Relaxed point defects in S8CH4 (P2)

Each is one defect in a periodic cell, named by the atoms that it adds and removes. Nearby atoms may have rearranged, and its site needn't be the most stable one. Unless it was free, the lattice is the bulk crystal's, which may come from another functional.

P in place of one S atom (C4H16PS31, charge -1), loosely relaxed in r2SCAN+rVV10:
52
Lattice="-7.8904 0 7.7245 7.8543 0 8.2432 -7.8723 8.3518 -0.2594" pbc="T T T"
S -6.627 7.973 1.8
S -0.662 0.518 2.379
H -3.889 1.322 2.974
H -3.884 5.487 2.978
H -4.839 2.588 3.801
H -4.835 6.753 3.792
C -3.953 1.953 3.862
H -3.061 2.581 3.925
C -3.948 6.12 3.866
H -3.06 6.751 3.931
H -4.021 1.32 4.75
H -4.014 5.489 4.756
S -7.231 4.725 5.439
S -9.052 3.802 5.644
S 0.628 0.566 5.701
S 0.63 4.737 5.694
S -9.052 7.969 5.666
S -1.169 3.781 5.911
S -13.637 7.942 6.347
S -5.88 3.702 6.587
S -5.848 7.947 6.577
S 2.025 3.786 6.849
S -10.145 4.774 7.07
S -2.299 0.574 7.333
S -2.278 4.749 7.328
S 5.645 0.615 7.609
P -5.52 0.632 8.377
S -5.662 4.703 8.361
S 2.239 0.575 8.622
S 2.208 4.802 8.618
S -9.955 3.783 8.855
S -9.97 7.964 8.878
S -2.075 3.775 9.121
S -2.05 7.984 9.158
S -6.774 3.756 9.788
S -6.741 7.967 9.784
S 1.125 3.823 10.047
S -8.555 4.745 9.995
S -0.68 0.57 10.246
S -0.687 4.76 10.253
H -3.911 5.485 10.949
H -3.916 1.32 10.957
C -3.961 1.951 11.848
H -4.85 2.583 11.795
C -3.96 6.116 11.84
H -4.847 6.751 11.797
H -3.071 2.582 11.9
H -3.07 6.748 11.89
H -4.012 1.319 12.737
H -4.011 5.486 12.73
S 0.641 0.497 13.596
S -9.057 7.998 13.603

P in place of one S atom (C4H16PS31, charge +1), loosely relaxed in r2SCAN+rVV10:
52
Lattice="-7.8904 0 7.7245 7.8543 0 8.2432 -7.8723 8.3518 -0.2594" pbc="T T T"
S -0.678 1.148 1.759
H -3.705 1.52 2.826
H -4.105 5.5 3.029
C -3.739 2.101 3.751
H -4.639 2.72 3.758
H -2.857 2.742 3.821
H -5.121 6.737 3.81
C -4.194 6.165 3.889
H -3.344 6.852 3.91
H -3.759 1.416 4.601
H -4.203 5.569 4.806
S -8.876 7.749 5.332
S 0.722 0.486 5.459
S -7.01 3.716 5.779
S -13.796 8.291 5.759
S 0.606 4.721 5.908
S -1.318 7.477 5.906
S -8.874 3.091 6.243
S -1.14 3.705 6.237
S -5.79 7.98 6.47
S -2.271 0.315 6.912
S 2.102 3.881 7.011
S -9.883 4.648 7.125
S -5.598 3.107 7.205
S 5.318 0.071 7.494
S -2.239 4.735 7.635
P -5.467 0.915 7.784
S 2.153 0.726 8.46
S -9.962 7.847 8.527
S 2.272 4.91 8.772
S -5.508 4.3 8.932
S -10.022 4.233 9.115
S -1.919 7.999 9.136
S -6.588 0.529 9.465
S -1.999 3.871 9.473
S -6.799 8.115 9.631
S -0.8 0.599 9.929
S -8.505 5.19 10.085
S 1.237 3.898 10.232
S -6.933 3.884 10.306
S -0.55 4.851 10.536
H -3.729 1.383 11.016
H -3.87 5.523 10.974
H -4.983 6.763 11.617
H -4.74 2.619 11.816
C -4.078 6.186 11.817
C -3.86 1.978 11.922
H -3.238 6.871 11.951
H -2.979 2.603 12.084
H -4.214 5.587 12.721
H -4.002 1.311 12.775
S 0.14 0.367 13.285

P in place of one S atom (C4H16PS31, atomic moments summing to 0.5 μB), loosely relaxed in r2SCAN+rVV10:
52
Lattice="-7.8904 0 7.7245 7.8543 0 8.2432 -7.8723 8.3518 -0.2594" pbc="T T T"
S -6.699 8.153 1.826
S -0.644 0.73 2.264
H -3.885 1.318 2.955
H -3.868 5.503 2.958
C -3.943 1.953 3.842
H -4.832 2.586 3.78
C -3.95 6.133 3.846
H -4.836 6.767 3.765
H -3.055 2.586 3.9
H -3.062 6.765 3.93
H -4.004 1.324 4.733
H -4.034 5.501 4.733
S -7.23 4.743 5.402
S -9.081 3.862 5.559
S -9.019 7.894 5.64
S 0.665 0.481 5.705
S 0.631 4.728 5.714
S -1.176 3.777 5.918
S -13.68 8.07 6.341
S -5.897 3.705 6.509
S -5.827 7.864 6.607
S 2.027 3.751 6.847
S -10.134 4.804 7.037
S -2.261 0.495 7.322
S -2.274 4.766 7.326
S 5.61 0.602 7.573
S -5.65 0.766 8.361
S -5.616 4.611 8.362
S 2.231 0.529 8.636
S 2.219 4.779 8.61
S -9.991 3.738 8.756
S -9.93 7.873 8.856
S -2.074 3.789 9.119
S -2.051 8.058 9.144
S -6.747 7.923 9.802
P -6.708 3.766 9.914
S 1.123 3.809 10.036
S -8.625 4.58 10.067
S -0.677 4.774 10.237
S -0.682 0.517 10.252
H -3.792 1.24 10.992
H -3.923 5.483 10.996
H -4.796 2.517 11.726
H -4.845 6.781 11.804
C -3.908 1.895 11.858
C -3.966 6.136 11.871
H -3.067 6.756 11.908
H -3.03 2.538 11.952
H -4.017 1.288 12.759
H -4.027 5.525 12.774
S 0.619 0.58 13.663
S -9.029 7.944 13.664
